Relaxed structures from a DFT study of an O vacancy in a stack of monoclinic ZrO2(010) between TiN(001) electrodes

They can include metastable forms and reference structures, such as a clean host or a free molecule. Learned potentials proposed many of the starting structures, and made any amorphous part.

A periodic cell (N60O111Ti60Zr56, net moment 0.5 μB), relaxed in r2SCAN:
287
Lattice="10.6607 0 0 3.6445 10.1684 0 0.1102 0.0105 29.9772" pbc="T T T"
Ti 9.562 1.51 0.007
N 7.556 1.932 0.026
Ti 5.573 2.406 0.029
N 5.829 4.45 0.031
N 12.304 5.282 0.022
Ti 10.238 5.753 0.023
Ti 3.114 0.579 0.05
Ti 7.871 4.028 0.052
Ti 3.75 4.916 0.074
Ti 6.155 6.538 0.063
Ti 12.598 7.305 0.09
N 10.578 7.824 0.056
Ti 8.515 8.21 0.07
N 6.44 8.68 0.054
Ti 4.424 9.014 0.053
Ti 10.844 9.99 0.082
Ti 1.038 1.042 2.042
Ti 9.957 3.576 2.02
Ti 5.185 0.209 2.081
N 3.108 0.632 2.082
N 9.632 1.476 2.081
Ti 7.569 1.91 2.131
N 5.493 2.329 2.083
Ti 3.412 2.761 2.062
N 1.353 3.164 2.058
N 7.893 4.022 2.083
Ti 5.813 4.427 2.121
N 3.737 4.865 2.114
Ti 12.313 5.28 2.117
N 10.258 5.704 2.097
Ti 8.198 6.145 2.12
N 6.13 6.555 2.112
Ti 4.06 6.974 2.12
N 12.648 7.399 2.127
Ti 10.587 7.818 2.135
N 8.513 8.256 2.126
Ti 6.439 8.684 2.132
N 4.368 9.095 2.099
Ti 12.95 9.533 2.051
N 10.892 9.95 2.135
N 5.182 0.202 4.198
Ti 3.104 0.631 4.176
N 1.043 1.048 4.179
Ti 9.644 1.47 4.197
N 7.57 1.892 4.221
Ti 5.496 2.323 4.195
N 3.427 2.74 4.174
Ti 1.346 3.161 4.207
N 9.953 3.583 4.204
Ti 7.902 4 4.221
N 5.818 4.431 4.218
Ti 3.739 4.85 4.2
N 12.335 5.279 4.228
Ti 10.269 5.687 4.218
N 8.202 6.125 4.211
Ti 6.133 6.542 4.209
N 4.062 6.976 4.205
Ti 12.646 7.406 4.216
N 10.582 7.821 4.241
Ti 8.522 8.25 4.219
N 6.444 8.673 4.215
Ti 4.357 9.114 4.202
N 12.966 9.521 4.219
Ti 10.917 9.939 4.235
Ti 5.179 0.206 6.294
N 3.114 0.617 6.307
Ti 1.05 1.055 6.301
N 9.641 1.462 6.332
Ti 7.564 1.864 6.311
N 5.502 2.306 6.328
Ti 3.435 2.715 6.278
N 1.366 3.158 6.308
N 7.887 3.992 6.311
Ti 5.82 4.429 6.335
N 3.754 4.853 6.292
N 10.273 5.695 6.327
Ti 8.212 6.114 6.302
N 6.138 6.551 6.303
Ti 4.061 6.983 6.281
N 12.658 7.399 6.326
N 8.513 8.241 6.322
Ti 6.453 8.667 6.303
N 4.382 9.1 6.311
N 10.899 9.932 6.326
Ti 9.952 3.578 6.394
Ti 12.35 5.277 6.362
Ti 10.58 7.812 6.367
Ti 12.977 9.517 6.383
Ti 3.796 4.849 8.339
N 5.178 0.186 8.392
Ti 3.139 0.639 8.425
N 1.049 1.063 8.409
Ti 9.64 1.459 8.396
Ti 5.459 2.249 8.417
N 3.441 2.722 8.372
Ti 1.44 3.095 8.362
Ti 7.858 3.959 8.359
Ti 10.208 5.681 8.38
N 8.213 6.098 8.374
Ti 6.14 6.573 8.364
N 4.079 6.984 8.358
Ti 12.75 7.411 8.38
Ti 8.45 8.264 8.371
Ti 4.453 9.088 8.364
Ti 10.837 9.976 8.365
N 7.553 1.843 8.469
N 5.831 4.42 8.461
N 12.367 5.288 8.495
N 10.569 7.804 8.505
N 6.454 8.661 8.503
N 9.947 3.571 8.576
N 13.007 9.514 8.556
O 3.029 0.5 10.412
O 3.852 4.841 10.415
O 6.2 6.555 10.409
O 1.342 3.258 10.463
O 7.803 3.719 10.54
O 4.477 9.143 10.469
O 11.009 9.797 10.459
O 5.564 2.406 10.606
O 12.587 7.465 10.623
O 8.416 8.232 10.557
O 9.475 1.481 10.685
Zr 5.844 4.581 10.673
Zr 1.988 5.352 10.682
O 10.438 5.638 10.663
Zr 10.331 7.785 10.667
Zr 9.802 3.638 10.777
Zr 13.21 9.489 10.788
Zr 6.417 8.513 10.99
Zr 7.192 1.535 11.253
Zr 1.775 1.51 11.511
O 10.794 3.091 12.648
O 5.494 4.732 12.737
O 12.323 9.92 12.717
O 0.58 0.398 12.766
O 6.049 0.496 12.779
O 2.421 5.287 12.788
O 5.341 7.578 12.762
O 10.583 7.621 12.771
O 6.841 9.752 12.755
O 8.326 5.17 12.866
O 2.829 2.363 12.983
O 7.964 2.448 13.011
Zr 4.418 1.162 13.742
Zr 9.718 1.426 13.672
Zr 4.173 6.1 13.708
Zr 9.473 6.317 13.933
Zr 1.504 3.824 14.095
Zr 6.963 4.091 14.054
Zr 10.874 9.289 14.072
Zr 5.522 9.082 14.189
O 5.003 2.858 14.704
O 3.824 7.894 14.77
O 9.101 8.107 14.761
O 10.358 2.775 15.094
O 10.852 5.309 15.065
O 8.7 0.334 15.246
O 5.481 5.354 15.237
O 3.386 0.261 15.275
O 2.855 5.235 15.274
O 0.732 0.197 15.407
O 6.037 0.298 15.397
O 8.142 5.372 15.385
O 2.284 2.81 15.633
O 11.834 7.984 15.577
O 7.518 2.916 15.718
O 6.527 7.971 15.667
Zr 4.072 3.839 16.268
Zr 13.612 9.036 16.27
Zr 9.294 3.849 16.412
Zr 8.299 9.073 16.373
Zr 12.011 6.24 16.712
Zr 2.046 1.113 16.812
Zr 7.388 1.149 16.816
Zr 6.642 6.233 16.785
O 3.906 2.145 17.444
O 3.017 7.295 17.411
O 8.359 7.319 17.465
O 9.144 2.185 17.568
O 5.219 4.815 17.797
O 10.554 4.864 17.753
O 2.542 4.82 17.924
O 4.266 9.874 17.88
O 6.931 9.916 17.943
O 9.614 9.903 17.894
O 7.877 4.839 17.981
O 12.279 9.908 17.956
O 1.149 2.205 18.264
O 6.535 2.2 18.343
O 5.678 7.263 18.305
O 11.043 7.282 18.275
Zr 3.933 6.181 18.912
Zr 9.302 6.216 18.94
Zr 4.773 1.132 18.993
Zr 10.088 1.08 18.999
Zr 11.908 3.944 19.379
Zr 6.573 3.951 19.411
Zr 5.679 9.002 19.387
Zr 11.017 9.018 19.425
O 4.778 2.912 20.015
O 10.115 2.849 20.088
O 3.917 7.925 20.081
O 9.271 7.942 20.105
O 0.838 0.226 20.496
O 3.509 0.221 20.5
O 6.177 0.247 20.547
O 2.658 5.337 20.463
O 8.016 5.323 20.483
O 10.671 5.318 20.469
O 5.329 5.354 20.483
O 8.807 0.243 20.602
O 2.141 2.843 20.849
O 6.621 7.981 20.929
O 7.371 2.889 21.037
O 11.896 7.945 20.959
Zr 3.897 3.932 21.524
Zr 9.233 3.89 21.555
Zr 13.699 8.922 21.583
Zr 8.392 9.004 21.591
Zr 2.126 1.076 21.969
Zr 6.62 6.228 21.977
Zr 11.931 6.169 22.031
Zr 7.445 1.145 22.125
O 3.929 2.171 22.572
O 9.143 2.225 22.792
O 2.942 7.243 22.752
O 8.349 7.333 22.821
O 5.239 4.756 22.999
O 10.536 4.76 22.983
O 4.281 9.863 22.98
O 9.583 10.05 23.022
O 2.54 4.707 23.133
O 7.844 4.853 23.129
O 1.182 2.195 23.39
O 5.567 7.227 23.397
O 6.929 10.018 23.401
O 10.948 7.247 23.536
O 12.183 10.047 23.517
O 6.372 2.269 24.037
Zr 10.277 1.075 24.182
Zr 9.334 5.97 24.174
Zr 3.94 6.064 24.205
Zr 4.541 1.31 24.302
Zr 6.576 4.178 24.639
Zr 10.603 9.006 24.582
Zr 1.499 3.736 24.721
Zr 5.737 8.755 24.737
O 3.285 2.614 25.43
O 10.429 2.572 25.525
O 5.533 0.04 25.613
O 1.039 0.211 25.583
O 10.725 4.952 25.575
O 5.155 5.07 25.608
O 2.424 5.58 25.589
O 4.173 7.616 25.57
O 8.105 5.063 25.739
O 9.707 7.366 25.712
O 7.048 7.902 25.827
O 12.025 8.665 25.948
Zr 11.573 6.636 26.523
Zr 8.091 6.699 27.237
Zr 10.077 3.653 27.375
Zr 4.339 6.834 27.482
Zr 1.235 0.848 27.601
Zr 3.668 3.041 27.616
Zr 5.351 0.207 27.731
O 1.447 3.051 27.697
O 3.266 0.813 27.762
O 9.834 1.374 27.808
O 5.508 2.31 27.767
Zr 12.818 9.482 27.805
O 10.2 5.747 27.855
O 4.335 9.037 27.92
O 3.784 4.973 27.988
O 6.235 6.547 27.986
O 12.879 7.33 27.955
O 8.651 8.396 28.029
O 10.956 10.094 27.977
N 1.157 1.032 29.841
N 3.531 2.8 29.834
N 10.039 3.615 29.764
N 5.272 0.251 29.936
N 8.298 6.156 29.888
N 4.18 6.982 29.899
N 13.041 9.518 29.925
Ti 1.428 3.276 29.961

A periodic cell (N60O111Ti60Zr56, net moment 0.5 μB), relaxed in r2SCAN:
287
Lattice="10.6607 0 0 3.6445 10.1684 0 0.1102 0.0105 29.9772" pbc="T T T"
Ti 3.105 0.614 0.044
Ti 9.557 1.526 0.007
N 7.546 1.948 0.024
Ti 5.555 2.425 0.022
Ti 7.861 4.042 0.049
N 5.821 4.466 0.028
N 12.296 5.3 0.025
Ti 10.229 5.768 0.022
N 6.43 8.701 0.049
Ti 3.739 4.916 0.07
Ti 6.158 6.547 0.064
Ti 12.576 7.326 0.093
N 10.567 7.842 0.058
Ti 8.504 8.227 0.067
Ti 4.421 9.057 0.057
Ti 10.83 10.011 0.081
Ti 1.03 1.059 2.044
Ti 9.949 3.591 2.019
Ti 5.176 0.227 2.078
N 3.1 0.651 2.078
N 9.623 1.493 2.081
Ti 7.559 1.927 2.128
N 5.483 2.346 2.079
Ti 3.405 2.78 2.063
N 1.345 3.18 2.055
N 7.885 4.037 2.082
Ti 5.805 4.442 2.12
N 3.729 4.881 2.111
Ti 12.306 5.295 2.117
N 10.249 5.719 2.096
Ti 8.188 6.16 2.117
N 6.122 6.572 2.11
Ti 4.052 6.993 2.11
N 12.638 7.417 2.127
Ti 10.577 7.835 2.136
N 8.504 8.273 2.124
Ti 6.431 8.702 2.128
N 4.36 9.114 2.099
Ti 12.939 9.553 2.051
N 10.882 9.967 2.133
N 5.173 0.217 4.196
Ti 3.096 0.645 4.174
N 1.035 1.063 4.178
Ti 9.636 1.485 4.197
N 7.562 1.907 4.219
Ti 5.487 2.336 4.193
N 3.419 2.755 4.172
Ti 1.338 3.176 4.205
N 9.945 3.597 4.204
Ti 7.894 4.014 4.22
N 5.81 4.445 4.215
Ti 3.73 4.866 4.198
N 12.327 5.293 4.226
Ti 10.261 5.701 4.216
N 8.194 6.139 4.209
Ti 6.125 6.558 4.205
N 4.054 6.991 4.2
Ti 12.637 7.421 4.214
N 10.573 7.836 4.24
Ti 8.513 8.265 4.216
N 6.436 8.688 4.211
Ti 4.35 9.128 4.2
N 12.958 9.536 4.217
Ti 10.907 9.954 4.234
Ti 5.17 0.219 6.292
N 3.106 0.629 6.306
Ti 1.042 1.067 6.301
N 9.632 1.475 6.332
Ti 7.555 1.877 6.31
N 5.494 2.318 6.326
Ti 3.427 2.728 6.276
N 1.358 3.17 6.307
N 7.879 4.005 6.309
Ti 5.812 4.441 6.332
N 3.746 4.865 6.289
N 10.265 5.707 6.326
Ti 8.204 6.126 6.3
N 6.13 6.563 6.3
Ti 4.053 6.996 6.279
N 12.65 7.411 6.324
N 8.505 8.254 6.32
Ti 6.444 8.679 6.3
N 4.374 9.112 6.308
N 10.891 9.945 6.324
Ti 9.944 3.59 6.391
Ti 12.342 5.29 6.36
Ti 10.572 7.824 6.364
Ti 12.969 9.529 6.38
Ti 3.788 4.861 8.336
N 5.171 0.196 8.391
Ti 3.131 0.649 8.424
N 1.041 1.074 8.41
Ti 9.633 1.471 8.395
Ti 5.451 2.258 8.415
N 3.433 2.733 8.37
Ti 1.431 3.108 8.362
Ti 7.851 3.968 8.357
Ti 10.2 5.69 8.379
N 8.206 6.108 8.371
Ti 6.133 6.583 8.36
N 4.072 6.994 8.356
Ti 12.743 7.42 8.377
Ti 8.442 8.275 8.368
Ti 4.446 9.096 8.362
Ti 10.829 9.986 8.362
N 7.545 1.853 8.468
N 5.823 4.43 8.458
N 12.36 5.299 8.493
N 10.562 7.814 8.502
N 6.447 8.671 8.499
N 9.938 3.582 8.579
N 13 9.524 8.553
O 3.022 0.505 10.415
O 3.845 4.852 10.413
O 6.197 6.559 10.405
O 1.331 3.271 10.462
O 7.793 3.723 10.536
O 4.472 9.146 10.465
O 11.004 9.803 10.455
O 5.555 2.411 10.603
O 12.58 7.472 10.618
O 8.41 8.239 10.552
O 9.469 1.488 10.685
Zr 5.836 4.586 10.668
Zr 1.98 5.36 10.684
O 10.431 5.645 10.659
Zr 10.324 7.794 10.665
Zr 9.789 3.65 10.79
Zr 13.207 9.495 10.786
Zr 6.411 8.516 10.99
Zr 7.183 1.538 11.247
Zr 1.76 1.518 11.501
O 10.79 3.087 12.647
O 5.501 4.726 12.734
O 12.323 9.908 12.715
O 0.578 0.396 12.758
O 6.048 0.488 12.775
O 2.418 5.28 12.787
O 5.335 7.569 12.757
O 10.583 7.611 12.767
O 6.846 9.732 12.757
O 8.346 5.145 12.859
O 2.824 2.351 12.977
O 7.963 2.438 13.005
Zr 4.415 1.149 13.736
Zr 9.716 1.414 13.668
Zr 4.173 6.087 13.707
Zr 9.482 6.301 13.931
Zr 1.507 3.809 14.096
Zr 6.967 4.076 14.051
Zr 10.876 9.275 14.07
Zr 5.527 9.064 14.191
O 5.007 2.843 14.697
O 3.827 7.876 14.771
O 9.104 8.089 14.759
O 10.364 2.757 15.092
O 10.855 5.292 15.068
O 8.705 0.317 15.242
O 5.484 5.338 15.234
O 3.392 0.243 15.273
O 2.858 5.215 15.271
O 0.737 0.178 15.406
O 6.04 0.28 15.395
O 8.145 5.355 15.378
O 2.29 2.79 15.629
O 11.836 7.967 15.575
O 7.524 2.897 15.712
O 6.532 7.951 15.663
Zr 4.077 3.819 16.265
Zr 13.615 9.018 16.269
Zr 9.297 3.829 16.41
Zr 8.303 9.053 16.371
Zr 12.015 6.222 16.713
Zr 2.05 1.094 16.811
Zr 7.392 1.129 16.813
Zr 6.646 6.213 16.782
O 3.911 2.124 17.441
O 3.022 7.275 17.406
O 8.365 7.297 17.462
O 9.148 2.165 17.566
O 5.225 4.793 17.791
O 10.557 4.842 17.755
O 2.545 4.798 17.919
O 4.27 9.852 17.879
O 6.934 9.894 17.94
O 9.62 9.879 17.893
O 7.882 4.818 17.974
O 12.281 9.886 17.952
O 1.152 2.183 18.261
O 6.537 2.178 18.334
O 5.684 7.243 18.302
O 11.051 7.258 18.28
Zr 3.938 6.157 18.908
Zr 9.307 6.192 18.939
Zr 4.778 1.107 18.99
Zr 10.09 1.055 18.999
Zr 6.58 3.927 19.406
Zr 11.911 3.922 19.379
Zr 5.679 8.98 19.385
Zr 11.025 8.997 19.428
O 4.788 2.885 20.011
O 10.122 2.823 20.088
O 3.917 7.9 20.076
O 9.273 7.92 20.1
O 0.84 0.201 20.495
O 3.511 0.193 20.496
O 6.18 0.224 20.545
O 2.664 5.312 20.457
O 5.335 5.333 20.468
O 8.023 5.3 20.476
O 10.675 5.291 20.483
O 8.812 0.211 20.595
O 2.148 2.814 20.84
O 6.611 7.959 20.939
O 7.386 2.863 21.024
O 11.898 7.915 20.966
Zr 3.904 3.909 21.517
Zr 9.242 3.865 21.556
Zr 13.699 8.888 21.586
Zr 8.392 8.976 21.585
Zr 2.126 1.05 21.964
Zr 11.947 6.142 22.042
Zr 6.626 6.197 21.972
Zr 7.436 1.125 22.128
O 3.931 2.142 22.564
O 9.138 2.203 22.798
O 2.961 7.205 22.76
O 8.353 7.307 22.817
O 5.267 4.72 22.967
O 10.56 4.721 23.009
O 4.281 9.825 22.981
O 9.575 10.01 23.017
O 2.56 4.668 23.118
O 7.867 4.825 23.107
O 1.166 2.162 23.372
O 5.587 7.165 23.432
O 6.918 9.995 23.412
O 10.957 7.218 23.546
O 12.182 10.016 23.499
O 6.389 2.21 23.989
Zr 10.276 1.04 24.174
Zr 3.959 5.998 24.23
Zr 9.331 5.952 24.175
Zr 4.522 1.278 24.294
Zr 6.596 4.11 24.605
Zr 10.6 8.989 24.579
Zr 1.455 3.727 24.692
Zr 5.73 8.713 24.749
O 3.23 2.557 25.421
O 10.444 2.536 25.53
O 5.538 0.038 25.612
O 1.012 0.164 25.585
O 5.09 4.833 25.557
O 10.69 4.927 25.595
O 2.383 5.542 25.553
O 4.219 7.52 25.622
O 8.075 5.072 25.722
O 9.711 7.357 25.712
O 7.072 7.918 25.832
O 12.031 8.667 25.94
Zr 11.574 6.627 26.513
Zr 8.1 6.694 27.242
Zr 10.072 3.652 27.384
Zr 3.68 3.083 27.543
Zr 1.228 0.884 27.57
Zr 4.323 6.9 27.608
Zr 5.329 0.215 27.727
O 1.446 3.074 27.702
O 3.253 0.843 27.759
O 9.823 1.403 27.814
O 5.495 2.325 27.757
Zr 12.796 9.508 27.802
O 10.203 5.758 27.857
O 4.313 9.079 27.93
O 3.764 5.001 27.982
O 6.239 6.539 27.971
O 12.838 7.356 27.963
O 8.646 8.404 28.028
O 10.939 10.12 27.971
N 1.146 1.055 29.834
N 3.525 2.821 29.818
N 10.033 3.63 29.764
N 5.261 0.268 29.932
N 8.293 6.17 29.885
N 4.171 7.005 29.902
N 13.027 9.539 29.924
Ti 1.429 3.287 29.958

A periodic cell (N60O111Ti60Zr56, net moment 0.5 μB), relaxed in r2SCAN:
287
Lattice="10.6607 0 0 3.6445 10.1684 0 0.1102 0.0105 29.9772" pbc="T T T"
Ti 3.11 0.606 0.047
Ti 9.561 1.524 0.009
N 7.551 1.945 0.026
Ti 5.562 2.421 0.025
N 5.826 4.463 0.03
N 12.3 5.297 0.025
Ti 10.233 5.764 0.023
Ti 7.866 4.039 0.051
Ti 3.744 4.917 0.072
Ti 6.162 6.545 0.065
Ti 12.583 7.322 0.094
N 10.572 7.838 0.06
Ti 8.51 8.225 0.07
N 6.435 8.697 0.052
Ti 4.425 9.049 0.058
Ti 10.836 10.007 0.083
Ti 1.035 1.056 2.045
Ti 9.954 3.588 2.021
Ti 5.181 0.224 2.08
N 3.105 0.647 2.08
N 9.628 1.49 2.082
Ti 7.564 1.923 2.131
N 5.488 2.342 2.082
Ti 3.409 2.776 2.064
N 1.35 3.178 2.058
N 7.89 4.034 2.083
Ti 5.81 4.439 2.121
N 3.734 4.878 2.113
Ti 12.311 5.292 2.118
N 10.254 5.717 2.098
Ti 8.193 6.157 2.119
N 6.127 6.569 2.111
Ti 4.057 6.989 2.113
N 12.643 7.413 2.128
Ti 10.582 7.832 2.137
N 8.509 8.269 2.127
Ti 6.436 8.698 2.13
N 4.365 9.11 2.101
Ti 12.945 9.549 2.053
N 10.888 9.964 2.135
N 5.178 0.214 4.198
Ti 3.101 0.642 4.176
N 1.04 1.06 4.18
Ti 9.641 1.482 4.198
N 7.567 1.904 4.221
Ti 5.492 2.334 4.195
N 3.424 2.752 4.174
Ti 1.343 3.173 4.207
N 9.95 3.595 4.205
Ti 7.899 4.012 4.221
N 5.815 4.442 4.217
Ti 3.735 4.863 4.199
N 12.332 5.291 4.228
Ti 10.266 5.699 4.218
N 8.198 6.137 4.211
Ti 6.13 6.555 4.207
N 4.059 6.988 4.202
Ti 12.642 7.418 4.216
N 10.578 7.833 4.242
Ti 8.518 8.262 4.218
N 6.441 8.685 4.214
Ti 4.355 9.125 4.202
N 12.963 9.534 4.219
Ti 10.912 9.951 4.235
Ti 5.175 0.216 6.294
N 3.111 0.627 6.307
Ti 1.047 1.065 6.302
N 9.638 1.472 6.332
Ti 7.561 1.874 6.311
N 5.499 2.316 6.328
Ti 3.432 2.725 6.277
N 1.363 3.168 6.308
N 7.884 4.002 6.31
Ti 5.817 4.439 6.334
N 3.751 4.863 6.291
N 10.27 5.705 6.328
Ti 8.209 6.124 6.302
N 6.135 6.561 6.302
Ti 4.058 6.993 6.281
N 12.655 7.409 6.326
N 8.51 8.252 6.322
Ti 6.449 8.677 6.302
N 4.379 9.11 6.31
N 10.896 9.942 6.326
Ti 9.949 3.588 6.393
Ti 12.347 5.288 6.362
Ti 10.577 7.822 6.366
Ti 12.974 9.527 6.382
Ti 3.794 4.86 8.338
N 5.176 0.194 8.392
Ti 3.137 0.647 8.424
N 1.046 1.072 8.41
Ti 9.638 1.469 8.396
Ti 5.457 2.257 8.416
N 3.438 2.731 8.372
Ti 1.436 3.107 8.362
Ti 7.856 3.967 8.358
Ti 10.206 5.689 8.38
N 8.211 6.107 8.373
Ti 6.138 6.581 8.363
N 4.077 6.992 8.358
Ti 12.748 7.418 8.38
Ti 8.447 8.274 8.37
Ti 4.451 9.094 8.364
Ti 10.834 9.985 8.364
N 7.55 1.851 8.47
N 5.828 4.429 8.46
N 12.365 5.297 8.494
N 10.567 7.812 8.504
N 6.452 8.669 8.502
N 9.943 3.58 8.578
N 13.005 9.522 8.555
O 3.026 0.506 10.415
O 3.85 4.849 10.415
O 6.201 6.559 10.407
O 1.338 3.268 10.463
O 7.8 3.723 10.539
O 4.476 9.149 10.468
O 11.008 9.803 10.458
O 5.56 2.411 10.606
O 12.585 7.471 10.621
O 8.415 8.239 10.555
O 9.474 1.486 10.687
Zr 5.842 4.586 10.67
Zr 1.985 5.358 10.683
O 10.437 5.644 10.662
Zr 10.328 7.792 10.666
Zr 9.797 3.647 10.785
Zr 13.209 9.494 10.787
Zr 6.415 8.517 10.991
Zr 7.189 1.539 11.249
Zr 1.767 1.517 11.505
O 10.794 3.091 12.648
O 5.501 4.73 12.736
O 12.326 9.914 12.717
O 0.582 0.4 12.765
O 6.051 0.492 12.777
O 2.422 5.284 12.788
O 5.338 7.575 12.758
O 10.586 7.616 12.769
O 6.848 9.741 12.757
O 8.34 5.157 12.863
O 2.829 2.357 12.979
O 7.965 2.444 13.009
Zr 4.419 1.155 13.737
Zr 9.719 1.421 13.67
Zr 4.176 6.094 13.708
Zr 9.482 6.308 13.933
Zr 1.509 3.817 14.096
Zr 6.967 4.084 14.054
Zr 10.879 9.281 14.072
Zr 5.529 9.072 14.191
O 5.009 2.851 14.699
O 3.829 7.884 14.771
O 9.107 8.097 14.761
O 10.365 2.765 15.094
O 10.857 5.3 15.068
O 8.707 0.325 15.244
O 5.486 5.346 15.236
O 3.394 0.252 15.274
O 2.86 5.225 15.273
O 0.74 0.186 15.408
O 6.043 0.288 15.397
O 8.147 5.363 15.382
O 2.291 2.8 15.631
O 11.839 7.975 15.577
O 7.525 2.906 15.715
O 6.534 7.96 15.665
Zr 4.078 3.829 16.267
Zr 13.618 9.027 16.271
Zr 9.299 3.838 16.412
Zr 8.306 9.062 16.372
Zr 12.017 6.231 16.714
Zr 2.052 1.103 16.812
Zr 7.394 1.137 16.815
Zr 6.648 6.222 16.784
O 3.912 2.134 17.442
O 3.023 7.284 17.408
O 8.367 7.307 17.464
O 9.15 2.175 17.568
O 5.227 4.803 17.792
O 10.56 4.852 17.756
O 2.548 4.808 17.921
O 4.272 9.861 17.881
O 6.936 9.904 17.941
O 9.621 9.889 17.895
O 7.884 4.828 17.976
O 12.284 9.896 17.953
O 1.154 2.193 18.262
O 6.539 2.188 18.337
O 5.686 7.253 18.303
O 11.053 7.268 18.28
Zr 3.94 6.167 18.91
Zr 9.309 6.203 18.94
Zr 4.78 1.118 18.991
Zr 10.093 1.065 19
Zr 6.582 3.937 19.408
Zr 11.914 3.931 19.38
Zr 5.682 8.99 19.386
Zr 11.027 9.007 19.429
O 4.79 2.896 20.012
O 10.125 2.833 20.089
O 3.92 7.911 20.078
O 9.276 7.93 20.102
O 0.842 0.211 20.496
O 3.514 0.204 20.497
O 6.182 0.235 20.547
O 2.666 5.322 20.459
O 5.337 5.342 20.47
O 8.025 5.31 20.478
O 10.677 5.302 20.481
O 8.814 0.223 20.597
O 2.151 2.825 20.842
O 6.616 7.969 20.938
O 7.387 2.874 21.026
O 11.901 7.926 20.966
Zr 3.907 3.919 21.519
Zr 9.244 3.875 21.557
Zr 13.702 8.9 21.587
Zr 8.395 8.987 21.588
Zr 2.129 1.06 21.966
Zr 6.629 6.209 21.973
Zr 11.949 6.153 22.041
Zr 7.439 1.136 22.131
O 3.934 2.153 22.566
O 9.141 2.214 22.799
O 2.961 7.218 22.759
O 8.356 7.317 22.818
O 5.267 4.732 22.971
O 10.562 4.732 23.005
O 4.285 9.838 22.982
O 9.58 10.02 23.019
O 2.562 4.681 23.12
O 7.868 4.836 23.11
O 1.172 2.174 23.375
O 5.587 7.183 23.427
O 6.924 10.004 23.41
O 10.958 7.229 23.544
O 12.186 10.027 23.503
O 6.39 2.224 23.994
Zr 10.28 1.053 24.177
Zr 3.961 6.015 24.227
Zr 9.336 5.96 24.175
Zr 4.529 1.288 24.296
Zr 6.598 4.126 24.609
Zr 10.605 8.997 24.581
Zr 1.467 3.735 24.697
Zr 5.734 8.726 24.749
O 3.246 2.572 25.424
O 10.445 2.549 25.53
O 5.542 0.044 25.613
O 1.017 0.176 25.587
O 5.111 4.885 25.565
O 10.7 4.936 25.591
O 2.394 5.553 25.559
O 4.215 7.541 25.616
O 8.085 5.075 25.724
O 9.714 7.364 25.712
O 7.072 7.922 25.833
O 12.035 8.669 25.943
Zr 11.578 6.631 26.515
Zr 8.102 6.7 27.24
Zr 10.076 3.654 27.382
Zr 1.232 0.878 27.58
Zr 3.679 3.074 27.563
Zr 4.328 6.889 27.589
Zr 5.337 0.215 27.729
O 1.449 3.068 27.706
O 3.259 0.835 27.76
O 9.827 1.397 27.812
O 5.501 2.323 27.762
Zr 12.803 9.505 27.803
O 10.202 5.757 27.857
O 4.32 9.072 27.931
O 3.77 4.996 27.983
O 6.242 6.542 27.975
O 12.847 7.352 27.964
O 8.652 8.404 28.03
O 10.946 10.115 27.974
N 1.152 1.051 29.837
N 3.529 2.816 29.823
N 10.037 3.628 29.765
N 5.266 0.265 29.934
N 8.297 6.167 29.888
N 4.176 7 29.9
N 13.033 9.536 29.925
Ti 1.432 3.285 29.96
